Relaxed point defects in Ba2Y2O5 (C2/m)

Each is one defect in a periodic cell, named by the atoms that it adds and removes. Nearby atoms may have rearranged, and its site needn't be the most stable one. Unless it was free, the lattice is the bulk crystal's, which may come from another functional.

One interstitial Mn atom (Ba16MnO40Y16, net moment 4 μB), relaxed in r2SCAN with the lattice free:
73
Lattice="3.9317 8.6252 -5.9466 -3.9318 8.6252 5.9467 20.1854 0.0001 -11.9165" pbc="T T T"
O 21.654 8.694 -16.271
Y 20.451 8.619 -14.452
O 19.862 6.466 -14.359
O 19.726 10.713 -14.145
Ba 18.628 6.466 -12.147
Ba 15.691 8.53 -12.044
O 20.125 12.883 -11.953
O 20.153 4.344 -11.919
O 20.153 8.589 -11.919
Ba 18.471 2.239 -11.763
Ba 18.471 10.693 -11.763
Ba 18.467 15.092 -11.747
O 17.722 12.864 -10.324
O 17.66 4.6 -10.178
O 17.66 8.333 -10.178
Mn 17.261 6.466 -9.714
O 14.437 12.937 -9.704
O 14.422 4.297 -9.591
O 14.422 8.636 -9.591
Y 13.762 6.466 -9.465
Y 13.747 10.797 -9.458
Y 16.519 12.939 -8.505
Y 10.339 6.466 -8.403
Y 10.32 10.796 -8.404
Y 16.397 4.172 -8.27
Y 16.397 8.761 -8.27
O 15.911 6.466 -8.223
O 9.665 8.627 -8.216
O 15.794 10.845 -8.198
O 12.54 15.092 -7.714
O 12.557 2.104 -7.588
O 12.586 6.466 -7.597
O 12.557 10.829 -7.588
Ba 11.772 4.279 -6.138
Ba 11.772 8.654 -6.138
Ba 11.759 13.028 -6.097
O 10.065 2.128 -5.977
O 10.086 6.466 -5.997
O 16.193 8.675 -6.007
O 10.065 10.805 -5.977
O 10.028 15.092 -6.019
Ba 8.388 4.273 -5.844
Ba 8.388 8.66 -5.844
Ba 8.414 12.935 -5.848
O 7.596 6.466 -4.405
O 7.608 2.142 -4.31
O 7.608 10.791 -4.31
O 7.634 15.092 -4.314
O 4.318 6.466 -3.773
O 10.505 8.621 -3.757
O 4.315 10.805 -3.709
Y 9.832 6.466 -3.645
Y 3.691 4.29 -3.511
Y 3.691 8.643 -3.511
Y 9.815 10.761 -3.511
Y 3.7 12.977 -3.46
Y 6.383 6.466 -2.541
Y 6.388 10.762 -2.457
O 5.722 4.317 -2.306
O 5.722 8.616 -2.306
O 5.733 12.931 -2.269
O 2.459 4.33 -1.668
O 2.459 8.603 -1.668
O 2.443 12.835 -1.622
Ba 1.685 15.092 -0.183
Ba 1.686 2.231 -0.1
Ba 1.736 6.466 -0.132
Ba 1.686 10.702 -0.1
Ba 4.483 8.623 0.099
O 0.383 10.753 2.238
O 0.462 6.466 2.263
Y -0.231 8.58 2.487
O -1.489 8.723 4.325
